Relaxed structures: Sn3O4

In Sn3O4, every O atom was replaced by Se or Te. Each began in the structure of Sn3O4, and the atoms and the lattice relaxed within its symmetry.

Sn3Se4 (P21/c), relaxed in rVV10:
{"group": "P2_1/c", "cell": {"a": 7.249, "b": 7.221, "c": 7.602, "beta": 99.22}, "sites": [["Se", "4e", 0.1523, 0.1855, 0.3307], ["Se", "4e", 0.3226, 0.7074, 0.4739], ["Sn", "2a", 0, 0, 0], ["Sn", "4e", 0.4127, 0.0744, 0.7272]]}

Sn3Te4 (P21/c), unstable to distortion according to a learned potential, relaxed in rVV10:
{"group": "P2_1/c", "cell": {"a": 7.597, "b": 7.541, "c": 8.502, "beta": 93.0}, "sites": [["Sn", "2a", 0, 0, 0], ["Sn", "4e", 0.4617, 0.0381, 0.7605], ["Te", "4e", 0.1736, 0.1964, 0.3008], ["Te", "4e", 0.3248, 0.7432, 0.9889]]}
